Relaxed structures: Mg0.375Zn0.625O/ZnO on ZnO(0001)

Each layer is strained to the substrate's lattice, and an alloy is one quasirandom cell.

A superlattice of the two layers (Mg8O48Zn40), relaxed in r2SCAN:
96
Lattice="6.456 0 0 -3.228 5.5911 0 0 0 31.1925" pbc="T T T"
O 3.216 1.848 0.669
O -0.011 1.86 0.666
O -1.618 4.642 0.665
O 1.591 4.639 0.677
Zn 1.593 0.914 1.294
Zn 4.84 0.919 1.29
Mg -0.018 3.711 1.272
Zn 3.221 3.719 1.287
O 0.016 3.731 3.228
O 1.615 0.928 3.273
O 4.85 0.915 3.27
O 3.221 3.732 3.266
Zn -0.004 1.882 3.892
Zn 3.242 1.866 3.881
Zn -1.598 4.638 3.883
Mg 1.61 4.65 3.872
O 1.642 4.668 5.826
O 0.011 1.855 5.868
O 3.243 1.867 5.857
O -1.61 4.662 5.857
Mg 1.639 0.934 6.435
Mg 4.843 0.93 6.446
Mg 3.237 3.723 6.45
Zn 0.025 3.741 6.466
O 4.87 0.946 8.405
O 1.615 0.952 8.396
O 0.017 3.728 8.448
O 3.24 3.736 8.409
Mg 0.015 1.865 9.043
Zn 3.242 1.86 9.04
Zn -1.604 4.685 9.04
Zn 1.634 4.682 9.06
O 0.011 1.898 10.999
O 3.24 1.876 11.016
O -1.593 4.674 11.018
O 1.615 4.67 11.037
Zn 1.61 0.95 11.64
Zn 4.87 0.954 11.643
Mg 0.004 3.741 11.639
Zn 3.246 3.747 11.637
O 1.628 0.949 13.618
O 4.862 0.936 13.621
O 0.033 3.754 13.597
O 3.236 3.751 13.619
Zn 0.009 1.896 14.239
Zn 3.252 1.884 14.232
Zn -1.59 4.664 14.237
Mg 1.631 4.675 14.241
O 0.012 1.879 16.221
O 3.244 1.877 16.217
O -1.599 4.669 16.219
O 1.627 4.671 16.2
Zn 1.628 0.944 16.841
Zn 3.237 3.742 16.85
Zn 4.856 0.938 16.85
Zn 0.02 3.744 16.855
O 1.617 0.935 18.823
O 4.845 0.934 18.829
O 0.004 3.731 18.832
O 3.23 3.731 18.828
Zn 0.003 1.865 19.457
Zn 3.23 1.866 19.457
Zn -1.612 4.663 19.458
Zn 1.618 4.662 19.462
O -0.01 1.857 21.437
O 3.218 1.857 21.437
O -1.624 4.653 21.437
O 1.604 4.653 21.44
Zn 1.603 0.925 22.068
Zn 4.832 0.925 22.068
Zn -0.011 3.72 22.067
Zn 3.218 3.72 22.068
O 1.596 0.919 24.046
O 4.824 0.92 24.046
O -0.018 3.715 24.045
O 3.21 3.716 24.046
Zn -0.018 1.852 24.675
Zn 3.21 1.851 24.673
Zn -1.632 4.646 24.675
Zn 1.595 4.646 24.674
O 3.208 1.849 26.65
O -0.021 1.851 26.653
O -1.634 4.643 26.653
O 1.592 4.643 26.652
Zn 1.594 0.917 27.274
Zn 4.821 0.916 27.277
Zn -0.02 3.713 27.286
Zn 3.206 3.712 27.278
O 1.596 0.917 29.251
O 4.821 0.915 29.255
O -0.019 3.713 29.267
O 3.207 3.71 29.256
Zn -0.019 1.84 29.882
Zn 3.208 1.846 29.886
Zn -1.64 4.648 29.883
Zn 1.6 4.647 29.892
